Relaxed structures: amorphous Sb16Ge6Te71S7

A learned potential made each cell by melting and quenching, and DFT then relaxed it at 0 K.

A cell of the glass, with its volume free (6 Ge, 7 S, 16 Sb and 71 Te atoms), relaxed in r2SCAN+rVV10:
100
Lattice="15.1198 0 0 0 15.1198 0 0 0 15.1198" pbc="T T T"
S 8.528 8.321 0.044
Te 4.693 7.993 0.333
Te 7.263 4.531 0.425
Te 1.156 9.442 0.631
Te 4.492 5.221 0.793
Te 13.799 2.968 0.937
Te 0.152 14.2 0.915
Te 12.332 6.768 0.996
Sb 13.905 11.072 1.182
Te 6.283 12.059 1.172
Sb 12.41 15.043 1.524
Te 9.529 1.561 1.77
Te 2.737 2.263 2.205
Te 0.791 6.009 2.474
Te 11.375 12.544 2.585
Te 12.556 8.955 2.741
Te 3.23 11.987 2.729
Sb 9.141 6.679 2.864
Te 6.319 9.84 2.851
Te 9.042 9.515 3.348
Te 14.645 2.914 3.532
Te 0.535 12.068 3.475
Sb 3.059 4.744 3.756
Te 6.461 6.369 3.804
Te 10.233 3.349 3.933
Te 8.042 14.562 3.886
Sb 0.574 8.376 4.025
Te 13.515 0.519 4.544
Te 5.617 2.741 4.502
Sb 12.723 5.449 4.675
Te 12.579 11.542 4.918
Te 5.032 15.08 4.971
Te 3.152 8.198 5.236
Te 7.914 12.12 5.161
Te 2.196 0.272 5.516
Te 10.203 6.589 5.536
Ge 11.801 2.172 5.737
S 1.62 4.195 5.719
Sb 8.074 1.793 6.089
Te 4.628 11.96 6.215
Te 14.42 7.162 6.347
Te 6.662 7.539 6.312
S 12.884 3.925 6.622
Sb 12.021 8.873 6.814
Te 11.505 13.63 6.808
Sb 2.98 2.553 6.965
Te 1.971 11.765 7.06
Te 6.34 0.079 7.618
Sb 5.67 5.261 7.652
Te 2.234 9.022 7.706
Te 10.528 1.09 7.801
Sb 8.856 12.583 7.824
S 9.604 10.169 7.885
Te 8.331 3.977 8.094
Te 14.626 0.437 8.237
Te 2.616 5.938 8.736
Te 5.856 11.244 8.667
Te 11.122 7.08 8.919
Te 13.351 10.624 8.888
Te 0.904 2.775 8.963
Te 2.661 14.279 9.592
Te 6.619 6.773 9.851
Te 13.624 6.434 9.969
Te 8.231 0.28 10.193
Ge 7.263 2.643 10.158
Te 4.716 3.108 10.166
Sb 10.634 9.95 10.186
Te 12.234 3.143 10.504
Te 13.232 0.442 10.605
Ge 4.14 6.781 10.609
Te 4.998 13.142 10.679
Te 10.464 12.81 10.792
Te 14.595 8.959 10.87
Te 7.723 9.734 11.321
Sb 2.75 1.279 11.442
S 3.651 8.789 11.525
Te 0.682 4.852 11.934
S 8.149 3.565 12.004
Te 1.489 11.548 12.05
Te 14.189 12.764 12.435
S 3.996 5.547 12.508
Te 8.322 12.183 12.502
Sb 9.698 1.76 12.615
Te 10.121 6.085 12.671
Te 13.363 3.916 12.899
Ge 3.22 7.487 13.33
Te 15.043 0.142 13.419
Te 4.154 14.755 13.381
Sb 7.465 6.718 13.58
Te 0.61 7.286 13.624
Te 11.746 10.158 13.731
Te 4.985 10.996 14.075
Te 11.274 13.985 14.165
Te 8.043 0.225 14.443
Te 5.72 1.758 14.411
Ge 10.647 7.922 14.454
Ge 9.847 11.71 14.918
Sb 2.376 11.914 14.92
Te 1.476 2.941 15.031
Te 10.276 3.61 14.956

A cell of the glass, with its volume free (6 Ge, 7 S, 16 Sb and 71 Te atoms), relaxed in r2SCAN+rVV10:
100
Lattice="15.1115 0 0 0 15.1115 0 0 0 15.1115" pbc="T T T"
Te 14.191 10.357 0.064
Te 4.986 0.626 0.535
Te 9.931 9.881 0.59
Te 7.735 3.886 0.79
Te 0.138 6.521 0.844
Te 11.522 4.065 1.344
Sb 5.557 7.889 1.323
Te 12.157 8.381 1.277
Te 13.307 14.596 1.295
Te 3.974 12.991 1.534
Te 14.213 4.219 1.953
Te 3.868 5.763 2.274
Te 0.843 14.671 2.322
Te 6.572 12.305 2.42
Te 9.856 0.334 2.662
Te 8.032 7.038 2.692
Sb 1.128 11.846 2.753
Te 9.612 11.264 2.925
Te 7.15 0.107 3.048
Te 0.208 8.244 3.119
Te 4.512 9.568 3.405
Te 13.442 11.842 3.614
Ge 2.731 7.672 3.687
S 6.49 2.86 3.787
Te 2.351 3.062 4.032
Sb 8.446 9.105 4.524
Te 13.549 1.603 4.588
Ge 4.759 2.402 5.025
Te 10.945 7.81 4.97
Te 2.34 11.928 5.284
Te 4.491 14.954 5.393
Sb 1.045 0.816 5.47
Te 10.702 4.064 5.616
Te 11.853 13.974 5.562
Te 14.34 5.379 5.763
Te 13.574 10.008 5.765
Te 6.165 11.662 5.98
Te 8.398 13.258 6.119
Te 9.172 1.781 6.163
Te 2.813 7.307 6.25
Te 6.48 7.136 6.298
Sb 7.199 4.351 6.732
Sb 1.716 4.368 6.779
Te 10.618 11.651 6.756
Ge 0.394 11.366 6.895
Sb 13.013 3.003 6.97
S 4.905 3.44 7.016
Sb 0.134 7.79 7.449
S 0.869 2.1 7.603
Te 10.415 7.4 7.732
Te 11.034 0.53 7.765
Te 14.383 13.524 7.938
Sb 4.402 15.01 8.227
S 1.38 10.076 8.432
Te 4.935 12.204 8.404
S 6.761 0.57 8.625
Te 8.893 9.539 8.669
Te 6.183 8.254 8.792
Te 7.581 4.488 9.534
Te 1.123 5.9 9.484
Te 12.855 8.178 9.507
Te 3.914 6.126 9.664
Ge 6.454 2.21 10.129
Te 13.278 12.017 10.052
Te 13.638 1.322 10.228
Te 8.209 12.458 10.225
Te 12.022 5.081 10.291
Te 11.06 2.387 10.55
Te 1.375 14.474 10.482
Te 3.94 2.613 10.706
Sb 1.043 11.183 10.949
Te 3.785 10.03 11.222
Te 14.954 8.502 11.591
S 4.803 13.686 11.627
Ge 3.379 0.342 11.883
Ge 7.004 14.03 11.945
Te 9.642 8.06 11.952
Sb 6.915 8.864 12.061
Sb 13.583 14.308 12.133
S 10.996 14.481 12.055
Te 7.736 1.393 12.249
Te 0.442 3.558 12.215
Sb 10.155 12.203 12.273
Sb 3.171 7.331 12.5
Te 13.198 5.25 12.82
Te 12.857 9.939 12.806
Te 5.834 6.495 13.169
Te 8.897 4.298 13.404
Te 0.805 12.293 13.795
Sb 11.551 2.657 13.928
Sb 3.596 11.304 13.925
Te 2.153 4.77 14.011
Te 10.446 6.589 14.247
Te 2.548 0.598 14.314
Te 8.036 12.993 14.262
Te 14.193 1.327 14.357
Te 6.681 10.433 14.5
Te 5.188 3.467 14.92
Te 10.23 0.166 15.024
Te 2.764 8.86 15.041

A cell of the glass, with its volume free (6 Ge, 7 S, 16 Sb and 71 Te atoms), relaxed in r2SCAN+rVV10:
100
Lattice="15.1752 0 0 0 15.1752 0 0 0 15.1752" pbc="T T T"
Te 11.443 12.198 0.389
Te 5.516 0.509 0.791
Te 15.167 12.06 0.786
Sb 10.209 9.668 1.014
Sb 4.741 7.224 1.188
Te 12.455 1.312 1.39
Te 14.91 5.301 1.391
Te 12.412 7.995 1.632
Te 2.37 4.193 1.683
Te 7.593 6.944 1.851
Te 2.197 10.769 1.894
Sb 8.406 14.463 1.915
S 7.425 12.232 2.08
Te 5.262 3.217 2.415
Sb 10.666 4.75 2.434
Te 11.165 13.627 2.734
Te 3.183 14.6 2.67
S 9.025 2.954 2.861
Te 0.497 8.218 3.585
S 5.592 9.829 3.586
Ge 7.494 8.737 3.761
Te 9.718 10.236 3.752
Te 12.635 3.362 3.956
Te 1.659 3.072 4.136
Ge 11.58 7.962 4.185
Te 13.404 11.137 4.188
Sb 6.133 12.349 4.228
Te 6.23 5.19 4.344
Te 2.564 12.17 4.308
S 10.131 6.18 4.387
Sb 4.064 1.498 4.479
Te 7.426 15.159 4.465
Sb 10.269 1.715 4.571
Te 14.708 0.105 4.862
Te 13.937 6.761 5.145
Te 1.864 9.428 5.684
Ge 13.58 13.156 5.834
Te 7.707 7.444 6.087
Te 2.637 5.333 6.261
Te 7.878 11.445 6.416
Te 11.113 13.827 6.498
Te 1.941 15.122 6.508
Te 5.051 4.02 6.562
Te 9.03 3.155 6.655
Sb 14.128 9.649 6.694
Te 4.924 13.984 7.213
Te 13.13 2.319 7.392
Te 6.195 9.427 7.369
Te 11.236 9.69 7.652
Sb 8.591 0.631 7.877
Te 14.787 12.158 7.945
Te 1.886 2.135 8.226
Te 3.41 7.239 8.276
Te 11.038 5.862 8.566
Te 5.849 0.916 8.74
Te 14.627 5.582 8.747
Sb 11.541 12.245 8.847
Te 13.372 0.172 9.043
Te 4.087 11.542 9.066
Ge 11.61 3.381 9.234
Te 8.321 5.676 9.242
Te 14.891 8.313 9.518
Te 8.754 12.787 9.461
Te 0.633 0.744 10.348
Te 9.827 1.663 10.257
Te 2.994 5.44 10.333
Sb 12.102 8.394 10.473
Te 7.66 9.059 10.571
Te 3.046 13.555 10.612
Te 5.507 4.335 10.919
Te 3.117 9.435 10.971
S 12.636 3.447 11.324
Ge 14.23 5.048 11.279
Te 8.849 4.284 11.705
Te 0.137 10.616 11.686
Te 12.438 10.904 11.847
Te 9.649 13.941 11.818
Te 6.469 11.36 11.961
Sb 5.314 14.624 11.991
Te 3.552 1.77 12.445
S 0.767 4.193 12.43
Sb 5.381 6.694 12.602
Te 9.402 8.505 12.658
Te 13.757 14.119 12.714
Te 13.281 6.965 12.821
Sb 14.724 2.003 12.925
Te 8.571 12.02 13.623
Sb 1.124 13.266 13.585
Te 8.145 6.249 13.658
Sb 3.336 10.333 13.654
Te 6.782 1.998 13.855
Te 11.408 0.716 13.982
Ge 14.584 9.279 13.967
Te 1.812 0.941 14.487
Te 9.382 2.735 14.457
Te 4.682 13.404 14.482
S 4.717 5.442 14.642
Te 1.829 8.154 14.628
Te 5.767 9.237 14.641
Te 13.251 3.677 15.093

A cell of the glass, with its volume free (6 Ge, 7 S, 16 Sb and 71 Te atoms), relaxed in r2SCAN+rVV10:
100
Lattice="15.0422 0 0 0 15.0422 0 0 0 15.0422" pbc="T T T"
Te 11.031 0.599 0.033
Sb 13.319 4.274 0.202
Te 7.203 2.572 0.299
Te 4.686 11.681 0.554
Te 14.141 13.161 0.608
Te 10.078 12.105 0.671
Te 0.299 8.417 0.779
Ge 2.109 2.353 1.237
Sb 7.224 10.253 1.454
Te 1.323 4.843 1.61
Te 12.515 1.993 1.945
Te 8.198 14.382 1.896
Te 5.175 8.283 1.958
Te 13.346 9.968 2.057
Te 0.487 0.399 2.16
Ge 7.103 6.486 2.194
Te 9.306 7.96 2.26
Te 2.555 10.993 2.431
Te 12.521 6.119 2.548
Te 9.389 3.56 2.623
Te 3.122 14.348 2.721
Te 4.112 1.994 2.99
Te 3.605 5.339 3.279
Te 10.711 11.55 3.371
Te 6.378 13.065 3.58
Te 14.597 3.224 4.273
Te 11.724 14.032 4.362
Te 8.625 1.639 4.515
Te 6.605 5.36 4.475
Te 14.425 13.391 4.465
Te 10.985 4.798 4.619
Sb 14.644 6.352 4.607
Te 14.658 9.353 4.826
Te 3.824 10.912 4.888
Sb 4.955 8.199 5.039
Sb 9.018 7.433 5.154
S 7.207 9.279 5.193
Sb 2.522 3.215 5.322
Te 8.22 12.88 5.799
Te 12.89 1.733 6.016
Te 10.622 9.67 6.228
Te 2.099 0.29 6.254
S 12.994 6.248 6.443
Te 9.046 3.352 6.667
Ge 14.495 14.762 6.932
Te 4.984 3.747 7.042
Te 1.06 11.361 7.032
Te 1.709 6.793 7.071
Sb 13.111 8.663 7.14
Te 5.619 0.79 7.243
Te 5.964 12.877 7.444
Te 0.876 4.269 7.817
Te 10.269 0.582 7.884
Te 4.614 9.145 7.971
Sb 7.377 9.708 8.008
Te 13.49 11.938 7.96
Te 8.011 6.908 8.266
Te 9.997 12.899 8.656
Te 2.569 0.958 9.027
Sb 11.601 3.914 9.057
Te 2.704 12.551 9.085
Sb 3.287 3.847 9.335
Te 7.167 1.416 9.481
Te 14.854 0.938 9.637
Te 0.783 8.33 9.559
Te 4.765 6.708 9.905
Sb 7.477 13.365 10.208
Te 11.667 1.36 10.347
S 9.536 4.324 10.387
Ge 9.514 6.545 10.391
Te 11.924 7.529 10.432
Sb 14.858 12.924 10.538
Te 7.228 10.459 10.928
Te 13.336 5.125 10.95
Te 3.526 10.638 11.01
Ge 2.456 7.151 11.217
Te 10.002 10.335 11.258
Te 5.296 1.456 11.6
Te 5.632 4.645 11.769
Te 14.654 10.027 11.753
S 1.702 5.125 11.875
Te 12.369 13.401 11.92
Te 4.837 13.718 11.901
S 8.234 7.061 12.139
S 1.107 13.904 12.543
Te 13.739 2.259 12.834
Te 8.853 14.075 12.794
Sb 1.832 10.881 13.316
Te 3.323 8.381 13.36
Ge 14.183 14.635 13.413
Sb 9.579 8.593 13.541
Sb 9.538 2.481 13.591
Sb 3.441 4.784 13.627
Te 2.913 1.997 13.794
Te 13.878 7.061 13.939
S 7.31 9.278 14.195
Te 6.478 13.875 14.33
Te 12.52 11.002 14.514
Te 10.63 4.919 14.565
Te 6.79 5.276 14.927

A cell of the glass, with its volume free (6 Ge, 7 S, 16 Sb and 71 Te atoms), relaxed in r2SCAN+rVV10:
100
Lattice="15.1313 0 0 0 15.1313 0 0 0 15.1313" pbc="T T T"
Te 4.272 4.441 0.104
Te 13.847 10.244 0.321
Te 5.705 15.048 0.347
Te 4.373 11.062 0.385
Te 8.79 3.199 0.488
Te 13.406 6.088 0.746
Te 11.503 8.845 1.053
Te 0.427 4.26 1.2
Sb 6.703 12.496 1.315
Te 8.628 5.843 1.354
Te 1.681 7.666 1.718
Te 11.876 2.763 1.832
Te 7.725 9.055 1.824
Sb 2.406 12.459 1.867
Sb 4.793 8.22 2.009
Te 2.644 1.741 2.248
Te 13.031 13.051 2.236
Te 9.251 14.666 2.252
Te 0.16 0.389 2.42
Sb 0.746 10.256 2.871
Te 4.603 5.579 3.238
Te 12.949 5.787 3.547
Ge 10.831 13.143 3.622
Te 11.753 8.36 3.692
S 6.692 1.935 3.87
Te 5.761 12.987 3.973
Te 13.544 1.941 4.061
S 10.063 11.111 4.104
Ge 7.48 15.004 4.147
S 8.354 5.337 4.487
Sb 3.853 0.89 4.688
Te 14.214 11.963 4.655
Sb 8.909 3.022 4.915
Te 2.87 10.278 4.887
Sb 2.196 7.075 4.969
Te 1.562 14.392 5.047
Te 1.046 4.413 5.173
Te 6.631 8.573 5.29
Sb 6.119 5.848 5.689
Te 11.774 3.981 5.934
Te 14.779 7.991 5.958
Te 11.428 14.023 6
Ge 11.156 11.205 6.241
Te 3.305 3.232 6.296
Te 8.551 14.987 6.589
Te 10.505 7.451 6.909
Te 0.685 10.434 6.889
Te 14.818 1.481 7.222
Te 8.505 11.375 7.251
Te 5.029 13.003 7.373
Te 3.455 6.668 7.533
Te 5.883 0.548 7.611
Te 8.146 2.957 7.714
Te 2.296 13.391 7.651
Sb 8.088 8.592 7.792
Sb 12.685 3.08 8.445
Te 14.094 13.781 8.436
Te 4.365 9.148 8.505
Te 7.376 5.487 8.637
Te 14.226 5.507 8.737
Te 13.39 10.96 8.869
Sb 1.456 2.899 8.954
Sb 11.559 7.335 9.59
Te 2.991 0.634 9.84
Te 8.58 12.534 9.787
S 0.746 8.682 10.031
Te 5.253 3.84 10.2
Te 10.596 4.736 10.423
Te 11.694 14.997 10.613
S 1.621 12.264 10.694
Te 9.169 8.473 10.798
S 14.9 2.513 10.851
Te 6.419 11.182 10.854
Te 4.571 8.143 11.054
Sb 0.414 14.366 11.072
Ge 14.524 4.707 11.226
Te 7.438 0.722 11.359
Sb 14.792 10.449 11.426
Sb 10.914 10.682 11.569
Ge 2.037 8.017 11.7
Te 4.024 12.964 11.869
Te 3.589 2.354 12.05
Te 7.082 5.069 12.057
Te 9.937 1.227 12.364
Te 12.729 8.562 12.424
Te 1.487 5.587 12.524
Te 12.946 13.308 12.453
Te 12.291 4.601 12.618
Te 6.546 13.767 13.099
S 1.626 9.487 13.346
Te 2.38 14.764 13.566
Te 6.476 3.044 13.942
Te 9.234 6.745 13.872
Sb 7.675 9.132 14.142
Te 9.652 11.198 14.057
Te 15.065 2.627 14.216
Te 4.899 7.008 14.5
Ge 0.128 8.02 14.611
Te 0.734 12.843 14.746
Te 12.732 1.091 15.043

A cell of the glass, with its volume free (6 Ge, 7 S, 16 Sb and 71 Te atoms), relaxed in r2SCAN+rVV10:
100
Lattice="15.1252 0 0 0 15.1252 0 0 0 15.1252" pbc="T T T"
Te 6.773 13.393 0.002
Te 13.655 4.544 0.178
Sb 7.855 2.851 0.405
Te 5.593 9.222 0.366
S 10.065 3.954 0.944
Te 6.064 5.066 0.873
Ge 0.004 0.816 1.418
Te 2.792 8.139 1.414
Te 11.021 12.372 1.613
Te 3.931 1.019 1.676
Te 12.491 1.092 1.791
Te 13.694 10.007 1.834
Te 4.788 13.358 1.929
Te 0.746 13.467 1.966
Te 8.967 14.507 2.133
S 0.916 2.544 2.523
Te 8.307 7.052 2.601
Te 0.255 7.505 2.635
Sb 11.019 8.761 2.589
Te 7.738 1.987 3.255
Te 12.2 6.376 3.506
Sb 12.823 13.68 3.501
Te 2.243 5.627 3.586
Sb 5.212 3.34 3.664
Te 4.916 10.427 3.834
Te 12.362 2.652 4.162
Sb 8.827 12.669 4.429
Ge 14.952 2.486 4.478
Te 6.003 7.502 4.462
Te 13.974 10.909 4.464
Te 2.961 14.939 4.523
Sb 9.432 5.3 4.593
Te 2.514 9.642 4.992
Te 11.59 10.147 5.587
Te 6.65 14.03 5.554
Te 11.007 14.065 5.61
Te 0.582 4.665 5.688
Te 6.594 5.014 5.683
Te 0.382 0.292 5.791
Te 4.345 1.772 5.969
Te 3.617 7.15 6.31
S 9.618 6.903 6.42
Sb 12.144 7.27 6.441
Te 8.244 10.33 6.636
Sb 5.616 11.521 6.589
Te 15.106 8.019 6.9
Te 9.163 2.036 7.045
Te 12.691 4.461 7.165
Te 2.246 11.248 7.393
Te 13.2 1.112 7.61
Te 2.914 3.968 8.268
Sb 13.667 9.871 8.441
Te 6.826 2.824 8.507
Te 4.324 8.581 8.559
S 11.838 8.309 8.817
Te 0.144 13.495 8.787
Sb 6.579 14.809 8.955
Te 9.889 13.682 9.102
Te 3.68 15.02 9.125
Te 11.037 4.651 9.424
Sb 8.692 11.052 9.394
Te 7.178 8.083 9.525
Sb 10.551 1.809 9.589
Te 6.029 11.99 9.592
Te 14.888 1.293 9.787
Te 4.163 2.363 10.252
Te 2.448 5.927 10.296
Te 1.702 11.903 10.344
Te 12.073 12.855 10.644
Ge 8.083 2.201 10.765
Te 13.885 4.033 10.909
Te 0.133 9.318 10.932
S 6.874 0.364 11.344
Te 9.429 7.333 11.392
Te 5.098 5.252 11.662
Te 13.506 6.974 11.811
Ge 5.85 7.807 11.77
S 4.028 9.143 11.853
Te 1.308 4.09 12.129
Te 7.733 4.115 12.54
Sb 11.305 9.325 12.536
Te 11.861 1.952 12.689
Te 5.13 12.809 12.856
Te 14.056 11.001 12.956
Ge 10.928 13.27 12.97
Te 0.215 14.126 12.951
Te 9.278 11.293 13.364
Te 9.696 0.382 13.531
Te 7.615 8.161 13.644
Ge 4.299 10.478 13.665
Sb 11.18 4.532 13.958
Te 0.705 1.516 14.124
Te 5.167 1.33 14.262
Te 2.109 6.587 14.267
S 2.224 10.976 14.393
Sb 14.404 7.164 14.627
Sb 2.599 13.395 14.745
Te 12.991 13.377 14.676
Te 11.064 7.766 14.938
Te 3.755 3.667 14.967
